Relaxed structures: Fm-3m TaC(100) on I-4 Cu2ZnGeTe4(001)

8 cells of TaC(100) on 2 of Cu2ZnGeTe4(001), with [010] along [110]; the film is strained by −4.9% and −4.9% in the plane and +1.2% along its normal. The learned potential PET-MAD placed the film on the substrate, for up to three pairs of terminations. DFT then relaxed up to 6 Å on each side of the interface, with the rest of the substrate held and the rest of the film rigid, and the same atoms of each slab alone.

The interface (48 C, 16 Cu, 8 Ge, 48 Ta, 32 Te and 8 Zn atoms), relaxed in r2SCAN+rVV10:
160
Lattice="5.9938 5.9938 0 -5.9938 5.9938 0 0 0 50.4" pbc="T T F"
Ge 1.368 9.97 7.389
Te 1.425 7.291 7.499
Te 1.09 2.091 7.714
Te -1.075 3.926 7.725
Te -1.348 10.322 7.699
Cu 3.636 6.529 8.51
Cu 2.914 8.94 9.133
Zn 0.06 0.183 9.202
Cu 2.967 3.017 9.209
Zn -0.08 5.886 9.219
Te -1.522 7.536 10.669
Te 1.458 10.464 10.677
Te -1.576 1.617 10.798
Te 1.525 4.445 10.763
Cu 0 2.997 12.24
Ge -2.997 5.994 12.24
Ge 2.997 5.994 12.24
Cu 0 8.991 12.24
Te 1.432 1.493 13.747
Te -1.432 4.501 13.747
Te 1.432 7.486 13.747
Te -1.432 10.495 13.747
Cu 0 0 15.222
Zn -2.997 2.997 15.222
Zn 2.997 2.997 15.222
Cu 0 5.994 15.222
Te -4.501 4.562 16.697
Te 1.493 4.562 16.697
Te -1.493 7.426 16.697
Te 4.501 7.426 16.697
Ge 0 2.997 18.205
Cu -2.997 5.994 18.205
Cu 2.997 5.994 18.205
Ge 0 8.991 18.205
Te -1.565 4.489 19.712
Te 4.429 4.489 19.712
Te -4.429 7.498 19.712
Te 1.565 7.498 19.712
Zn 0 0 21.187
Cu -2.997 2.997 21.187
Cu 2.997 2.997 21.187
Zn 0 5.994 21.187
Te -1.504 1.565 22.662
Te 1.504 4.429 22.662
Te -1.504 7.559 22.662
Te 1.504 10.423 22.662
Cu 0 2.997 24.17
Ge -2.997 5.994 24.17
Ge 2.997 5.994 24.17
Cu 0 8.991 24.17
Te 1.447 1.526 25.672
Te -1.511 4.397 25.682
Te 1.326 7.398 25.667
Te -1.411 10.512 25.671
Cu 0.011 0.054 27.144
Cu -0.087 5.852 27.243
Zn 2.836 8.864 27.209
Zn -2.978 8.973 27.173
Te -1.321 1.616 28.648
Te -1.184 7.762 28.635
Te 1.439 10.545 28.641
Te 1.841 4.761 28.693
Ge -0.79 4.233 28.985
Cu -2.644 5.909 29.603
Ta -4.302 4.543 31.519
Ta -1.301 1.54 31.643
C 0.217 3.039 31.557
C -2.799 3.05 31.573
Ta 1.718 4.553 31.638
C -5.784 6.046 31.553
C -2.79 6.046 31.625
C 0.209 6.059 31.585
C 3.201 6.052 31.56
Ta -1.291 7.563 31.551
C -2.789 9.039 31.554
C 0.21 9.041 31.648
Ta -1.273 4.538 31.666
Ta -4.304 7.561 31.726
Ta -1.292 10.542 31.737
Ta 1.706 7.544 31.751
C -1.289 1.549 33.843
C -4.286 4.549 33.831
C 1.708 4.546 33.846
C -4.284 7.541 33.838
C -1.292 7.546 33.832
C 1.707 7.544 33.849
C -1.291 10.543 33.795
Ta -2.791 3.068 33.892
Ta 0.204 3.052 33.853
C -1.288 4.548 33.86
Ta -5.774 6.037 33.913
Ta -2.782 6.037 33.928
Ta 0.192 6.049 33.903
Ta 3.21 6.042 33.917
Ta -2.782 9.033 33.908
Ta 0.204 9.05 33.927
Ta -1.287 1.55 36.066
Ta -4.292 4.547 36.121
Ta 1.706 4.546 36.076
Ta -1.296 4.556 36.139
Ta -4.279 7.537 36.112
Ta -1.288 7.548 36.114
Ta 1.708 7.542 36.089
Ta -1.292 10.543 36.057
C -2.786 3.046 36.19
C 0.208 3.049 36.181
C -2.792 6.049 36.183
C 0.211 6.044 36.192
C 3.203 6.049 36.195
C -5.785 6.051 36.193
C -2.794 9.044 36.191
C 0.211 9.041 36.204
C -1.291 1.552 38.442
Ta -2.789 3.05 38.441
Ta 0.208 3.05 38.441
C -4.287 4.549 38.442
C -1.291 4.549 38.442
C 1.706 4.549 38.442
Ta -5.786 6.046 38.441
Ta -2.789 6.046 38.441
Ta 0.208 6.046 38.441
Ta 3.205 6.046 38.441
C -4.287 7.546 38.442
C -1.291 7.546 38.442
C 1.706 7.546 38.442
Ta -2.789 9.043 38.441
Ta 0.208 9.043 38.441
C -1.291 10.542 38.442
Ta -1.293 1.552 40.641
Ta -4.29 4.549 40.641
Ta -1.294 4.549 40.641
Ta 1.703 4.549 40.641
Ta -4.29 7.546 40.641
Ta -1.294 7.546 40.641
Ta 1.703 7.546 40.641
Ta -1.294 10.543 40.641
C -2.793 3.051 40.736
C 0.204 3.051 40.736
C -5.789 6.048 40.736
C -2.793 6.048 40.736
C 0.204 6.048 40.736
C 3.201 6.048 40.736
C -2.793 9.045 40.736
C 0.204 9.045 40.736
Ta -2.787 3.054 42.828
Ta 0.21 3.054 42.828
Ta -5.784 6.05 42.828
Ta -2.787 6.05 42.828
Ta 0.21 6.05 42.828
Ta 3.206 6.05 42.828
Ta -2.787 9.047 42.828
Ta 0.21 9.047 42.828
C -1.29 1.555 43.108
C -4.287 4.552 43.108
C -1.29 4.552 43.108
C 1.707 4.552 43.108
C -4.287 7.549 43.108
C -1.29 7.549 43.108
C 1.707 7.549 43.108
C -1.29 10.546 43.108

The strained slab of Fm-3m TaC(100) alone (48 C and 48 Ta atoms), relaxed in r2SCAN+rVV10:
96
Lattice="5.9938 5.9938 0 -5.9938 5.9938 0 0 0 25.6" pbc="T T F"
C -2.801 3.056 6.988
C 0.196 3.056 6.988
C -5.798 6.053 6.988
C -2.801 6.053 6.988
C 0.196 6.053 6.988
C 3.193 6.053 6.988
C -2.801 9.05 6.988
C 0.196 9.05 6.988
Ta -1.303 1.558 7.232
Ta -4.3 4.554 7.232
Ta -1.303 4.554 7.232
Ta 1.694 4.554 7.232
Ta -4.3 7.551 7.232
Ta -1.303 7.551 7.232
Ta 1.694 7.551 7.232
Ta -1.303 10.548 7.232
C -1.303 1.558 9.316
C -4.3 4.554 9.316
C -1.303 4.554 9.316
C 1.694 4.554 9.316
C -4.3 7.551 9.316
C -1.303 7.551 9.316
C 1.694 7.551 9.316
C -1.303 10.548 9.316
Ta -2.801 3.056 9.454
Ta 0.195 3.056 9.454
Ta -5.798 6.053 9.454
Ta -2.801 6.053 9.454
Ta 0.195 6.053 9.454
Ta 3.192 6.053 9.454
Ta -2.801 9.05 9.454
Ta 0.195 9.05 9.454
Ta -1.303 1.558 11.592
Ta -4.3 4.555 11.591
Ta -1.303 4.555 11.591
Ta 1.694 4.555 11.592
Ta -4.3 7.552 11.592
Ta -1.303 7.552 11.592
Ta 1.694 7.552 11.592
Ta -1.303 10.549 11.592
C -2.801 3.057 11.706
C 0.196 3.057 11.706
C -5.798 6.054 11.706
C -2.801 6.054 11.706
C 0.196 6.054 11.706
C 3.193 6.054 11.706
C -2.801 9.051 11.706
C 0.196 9.051 11.706
C -1.303 1.558 13.941
Ta -2.801 3.056 13.94
Ta 0.196 3.056 13.94
C -4.3 4.555 13.941
C -1.303 4.555 13.941
C 1.694 4.555 13.941
Ta -5.798 6.053 13.94
Ta -2.801 6.053 13.94
Ta 0.196 6.053 13.94
Ta 3.193 6.053 13.94
C -4.3 7.552 13.941
C -1.303 7.552 13.941
C 1.694 7.552 13.941
Ta -2.801 9.05 13.94
Ta 0.196 9.05 13.94
C -1.303 10.549 13.941
Ta -1.306 1.558 16.14
Ta -4.303 4.555 16.14
Ta -1.306 4.555 16.14
Ta 1.691 4.555 16.14
Ta -4.303 7.552 16.14
Ta -1.306 7.552 16.14
Ta 1.691 7.552 16.14
Ta -1.306 10.549 16.14
C -2.805 3.057 16.235
C 0.192 3.057 16.235
C -5.802 6.054 16.235
C -2.805 6.054 16.235
C 0.192 6.054 16.235
C 3.189 6.054 16.235
C -2.805 9.051 16.235
C 0.192 9.051 16.235
Ta -2.8 3.06 18.327
Ta 0.197 3.06 18.327
Ta -5.796 6.057 18.327
Ta -2.8 6.057 18.327
Ta 0.197 6.057 18.327
Ta 3.194 6.057 18.327
Ta -2.8 9.053 18.327
Ta 0.197 9.053 18.327
C -1.302 1.561 18.607
C -4.299 4.558 18.607
C -1.302 4.558 18.607
C 1.695 4.558 18.607
C -4.299 7.555 18.607
C -1.302 7.555 18.607
C 1.695 7.555 18.607
C -1.302 10.552 18.607
